Relaxed structures: I4/mmm Pt2Si(112) on R-3m Ba3P2O8(01-15)

5 cells of Pt2Si(112) on 2 of Ba3P2O8(01-15), with [1-10] along [2-1-10]; the film is strained by +4.4% and +0.1% in the plane and −2.2% along its normal. The learned potential PET-MAD placed the film on the substrate, for up to three pairs of terminations. DFT then relaxed up to 6 Å on each side of the interface, with the rest of the substrate held and the rest of the film rigid, and the same atoms of each slab alone.

The interface (36 Ba, 96 O, 24 P, 60 Pt and 30 Si atoms), relaxed in r2SCAN+rVV10:
246
Lattice="5.575 0 0 0 21.288 0 0 0 43.2" pbc="T T F"
O 0.42 1.7 6.657
O 3.208 12.344 6.657
O 1.255 5.199 6.751
O 4.043 15.843 6.751
O 4.25 5.094 6.888
O 1.462 15.738 6.888
O 2.864 9.874 7.277
O 0.076 20.518 7.277
Ba 2.609 3.121 7.584
P 5.573 5.345 7.608
Ba 5.396 13.765 7.584
P 2.785 15.989 7.608
P 0.132 0.714 7.768
Ba 2.802 7.083 7.828
Ba 0.065 9.55 7.802
P 2.919 11.358 7.768
Ba 0.015 17.727 7.828
Ba 2.852 20.194 7.802
O 5.551 6.863 8.075
O 2.763 17.507 8.075
O 4.357 1.027 8.5
O 1.569 11.671 8.5
O 1.304 0.859 8.808
O 4.091 11.503 8.808
O 0.115 4.442 8.861
O 2.902 15.086 8.861
O 2.803 5.55 9.895
O 1.534 8.732 9.894
O 4.066 8.718 9.918
O 0.015 16.194 9.895
O 1.279 19.362 9.918
O 4.322 19.376 9.894
O 2.787 3.064 10.372
O 0 13.708 10.372
Ba 5.559 2.567 10.667
Ba 2.772 13.211 10.667
P 2.796 8.924 10.778
P 0.009 19.568 10.778
Ba 0.005 6.67 10.866
Ba 2.792 17.314 10.866
P 2.788 4.487 11
P 0.001 15.131 11
Ba 2.78 0.219 11.085
Ba 5.568 10.863 11.085
O 2.779 10.374 11.331
O 5.566 21.018 11.331
O 1.528 4.659 11.889
O 4.047 4.659 11.889
O 2.787 7.915 11.934
O 1.26 15.303 11.889
O 4.315 15.303 11.889
O 0 18.559 11.934
O 0 9.111 13.012
O 2.787 19.755 13.012
O 1.528 1.722 13.058
O 4.047 1.722 13.058
O 1.26 12.366 13.058
O 4.315 12.366 13.058
O 0 6.659 13.621
O 2.787 17.303 13.621
P 2.787 1.925 13.935
Ba 2.787 6.189 13.928
P 0 12.569 13.935
Ba 0 16.833 13.928
Ba 2.787 10.338 14.053
Ba 0 20.982 14.053
Ba 0 3.843 14.179
P 0 8.106 14.172
Ba 2.787 14.487 14.179
P 2.787 18.75 14.172
O 2.787 3.372 14.486
O 0 14.016 14.486
O 1.26 8.309 15.049
O 4.315 8.309 15.049
O 1.528 18.953 15.049
O 4.047 18.953 15.049
O 2.787 0.921 15.095
O 0 11.565 15.095
O 0 2.117 16.173
O 1.26 5.373 16.218
O 4.315 5.373 16.218
O 2.787 12.761 16.173
O 1.528 16.017 16.218
O 4.047 16.017 16.218
O 2.787 10.309 16.781
O 0 20.953 16.781
P 0 5.575 17.095
Ba 0 9.839 17.088
P 2.787 16.22 17.095
Ba 2.787 20.483 17.088
Ba 2.787 3.344 17.214
Ba 0 13.988 17.214
P 0 1.112 17.333
Ba 2.787 7.493 17.339
P 2.787 11.756 17.333
Ba 0 18.137 17.339
O 0 7.022 17.647
O 2.787 17.666 17.647
O 1.26 1.315 18.209
O 4.315 1.315 18.209
O 1.528 11.959 18.209
O 4.047 11.959 18.209
O 0 4.571 18.255
O 2.787 15.215 18.255
O 2.787 5.767 19.333
O 0 16.411 19.333
O 1.528 9.023 19.379
O 4.047 9.023 19.379
O 1.26 19.667 19.379
O 4.315 19.667 19.379
O 2.814 3.312 19.941
O 5.574 13.963 19.951
Ba 0.027 2.847 20.197
Ba 2.784 13.487 20.244
P 2.789 9.171 20.279
P 5.572 19.848 20.266
Ba 0.031 6.986 20.361
Ba 2.767 17.618 20.375
Ba 2.795 0.472 20.51
P 2.818 4.764 20.497
Ba 0.016 11.113 20.499
P 5.571 15.412 20.502
O 2.786 10.589 20.918
O 0 21.28 20.863
O 2.767 8.074 21.349
O 1.568 4.947 21.395
O 4.091 4.968 21.358
O 1.262 15.608 21.38
O 4.304 15.633 21.373
O 5.531 18.807 21.394
O 5.379 9.236 22.31
O 4.18 2.09 22.407
O 4.329 12.792 22.401
O 2.496 19.965 22.53
O 1.631 2.008 22.588
O 1.294 12.67 22.657
O 0.095 6.847 23.144
O 2.683 17.542 23.235
P 2.96 2.251 23.353
P 5.531 13.002 23.364
Ba 5.524 17.166 23.426
Ba 0.119 4.134 23.546
Ba 2.916 6.561 23.497
P 0.134 8.363 23.522
Ba 0.062 21.276 23.639
Ba 3.046 10.688 23.705
Ba 2.785 14.78 23.733
P 2.788 19.024 23.694
O 2.945 3.67 23.939
O 5.557 14.462 23.854
O 1.502 8.672 24.096
O 3.136 1.108 24.38
O 4.122 19.261 24.352
O 5.278 12.023 24.528
O 4.552 8.556 24.553
O 1.573 19.245 24.728
Si 1.161 18.957 26.43
Pt 3.227 0.975 26.54
Pt 4.868 9.12 26.601
Pt 5.132 12.874 26.717
Si 1.192 2.217 26.824
Pt 2.633 4.251 26.779
Pt 5.486 4.251 26.846
Si 1.235 6.241 26.761
Si 1.03 10.79 26.814
Pt 2.301 12.812 26.808
Si 1.047 14.884 26.782
Pt 2.451 16.895 26.794
Pt 5.358 16.966 26.802
Pt 2.054 8.53 26.986
Pt 0.417 21.216 27.082
Pt 2.469 19.198 28.51
Si 3.918 21.186 28.488
Si 3.863 8.493 28.609
Pt 5.277 2.106 28.746
Si 3.949 4.287 28.714
Pt 2.565 6.366 28.75
Pt 5.301 6.43 28.66
Pt 2.485 10.641 28.747
Si 3.852 12.759 28.668
Pt 5.221 14.854 28.738
Si 3.841 17.055 28.674
Pt 5.248 19.091 28.659
Pt 2.572 2.177 28.837
Pt 5.209 10.672 28.77
Pt 2.499 14.865 28.77
Si 1.079 6.338 30.648
Pt 2.466 8.457 30.648
Pt 5.274 8.452 30.637
Pt 5.274 16.97 30.631
Si 1.11 19.106 30.59
Pt 2.492 21.185 30.591
Pt 5.278 21.203 30.599
Si 1.086 2.025 30.672
Pt 2.476 4.218 30.678
Pt 5.313 4.193 30.682
Si 1.083 10.571 30.668
Pt 2.457 12.703 30.665
Pt 5.279 12.71 30.667
Si 1.076 14.85 30.663
Pt 2.451 16.989 30.655
Pt 2.498 2.021 32.609
Pt 5.253 2.022 32.608
Si 3.876 4.15 32.608
Pt 2.498 6.279 32.609
Pt 5.253 6.28 32.608
Si 3.876 8.407 32.608
Pt 2.498 10.537 32.609
Pt 5.253 10.538 32.608
Si 3.876 12.665 32.608
Pt 2.498 14.794 32.609
Pt 5.253 14.795 32.608
Si 3.876 16.922 32.608
Pt 2.498 19.052 32.609
Pt 5.253 19.053 32.608
Si 3.876 21.18 32.608
Si 1.089 1.965 34.603
Pt 2.459 4.086 34.559
Pt 5.291 4.084 34.56
Si 1.089 6.222 34.603
Pt 2.459 8.343 34.559
Pt 5.291 8.341 34.56
Si 1.089 10.48 34.603
Pt 2.459 12.601 34.559
Pt 5.291 12.599 34.56
Si 1.089 14.738 34.603
Pt 2.459 16.858 34.559
Pt 5.291 16.857 34.56
Si 1.089 18.995 34.603
Pt 2.459 21.116 34.559
Pt 5.291 21.114 34.56
Pt 2.542 1.93 36.437
Pt 5.218 1.927 36.439
Pt 2.542 6.187 36.437
Pt 5.218 6.184 36.439
Pt 2.542 10.445 36.437
Pt 5.218 10.442 36.439
Pt 2.542 14.702 36.437
Pt 5.218 14.699 36.439
Pt 2.542 18.96 36.437
Pt 5.218 18.957 36.439
Si 3.877 4.06 36.568
Si 3.877 8.318 36.568
Si 3.877 12.575 36.568
Si 3.877 16.833 36.568
Si 3.877 21.09 36.568

The strained slab of I4/mmm Pt2Si(112) alone (60 Pt and 30 Si atoms), relaxed in r2SCAN+rVV10:
90
Lattice="5.575 0 0 0 21.288 0 0 0 23.04" pbc="T T F"
Si 1.062 2.009 6.601
Si 1.062 6.267 6.601
Si 1.062 10.525 6.601
Si 1.062 14.782 6.601
Si 1.062 19.04 6.601
Pt 2.383 4.138 6.747
Pt 5.316 4.138 6.747
Pt 2.383 8.396 6.747
Pt 5.316 8.396 6.747
Pt 2.383 12.653 6.747
Pt 5.316 12.653 6.747
Pt 2.383 16.911 6.747
Pt 5.316 16.911 6.747
Pt 2.383 21.168 6.747
Pt 5.316 21.168 6.747
Pt 2.485 2.001 8.613
Pt 5.215 2.002 8.613
Si 3.849 4.129 8.577
Pt 2.485 6.259 8.613
Pt 5.215 6.259 8.613
Si 3.849 8.386 8.577
Pt 2.485 10.517 8.613
Pt 5.215 10.517 8.613
Si 3.849 12.644 8.577
Pt 2.485 14.774 8.613
Pt 5.215 14.774 8.613
Si 3.849 16.902 8.577
Pt 2.485 19.032 8.613
Pt 5.215 19.032 8.613
Si 3.849 21.159 8.577
Si 1.062 1.985 10.537
Si 1.062 6.243 10.537
Si 1.062 10.5 10.537
Si 1.062 14.758 10.537
Si 1.062 19.015 10.537
Pt 2.438 4.115 10.552
Pt 5.261 4.115 10.552
Pt 2.438 8.372 10.552
Pt 5.261 8.373 10.552
Pt 2.438 12.63 10.552
Pt 5.261 12.63 10.552
Pt 2.438 16.888 10.552
Pt 5.26 16.888 10.552
Pt 2.438 21.145 10.552
Pt 5.261 21.146 10.552
Pt 2.471 1.968 12.508
Pt 5.227 1.969 12.507
Si 3.85 4.097 12.507
Pt 2.471 6.226 12.508
Pt 5.227 6.227 12.507
Si 3.85 8.354 12.507
Pt 2.471 10.484 12.508
Pt 5.227 10.485 12.507
Si 3.85 12.612 12.507
Pt 2.471 14.741 12.508
Pt 5.227 14.742 12.507
Si 3.85 16.87 12.507
Pt 2.471 18.999 12.508
Pt 5.227 19 12.507
Si 3.85 21.127 12.507
Si 1.063 1.912 14.501
Pt 2.433 4.033 14.458
Pt 5.264 4.031 14.459
Si 1.063 6.169 14.501
Pt 2.433 8.29 14.458
Pt 5.264 8.288 14.459
Si 1.063 10.427 14.501
Pt 2.433 12.548 14.458
Pt 5.264 12.546 14.459
Si 1.063 14.685 14.501
Pt 2.433 16.805 14.458
Pt 5.264 16.804 14.459
Si 1.063 18.942 14.501
Pt 2.433 21.063 14.458
Pt 5.264 21.061 14.459
Pt 2.516 1.877 16.336
Pt 5.191 1.874 16.337
Pt 2.516 6.134 16.336
Pt 5.191 6.131 16.337
Pt 2.516 10.392 16.336
Pt 5.191 10.389 16.337
Pt 2.516 14.649 16.336
Pt 5.191 14.646 16.337
Pt 2.516 18.907 16.336
Pt 5.191 18.904 16.337
Si 3.851 4.007 16.467
Si 3.851 8.265 16.467
Si 3.851 12.522 16.467
Si 3.851 16.78 16.467
Si 3.851 21.038 16.467
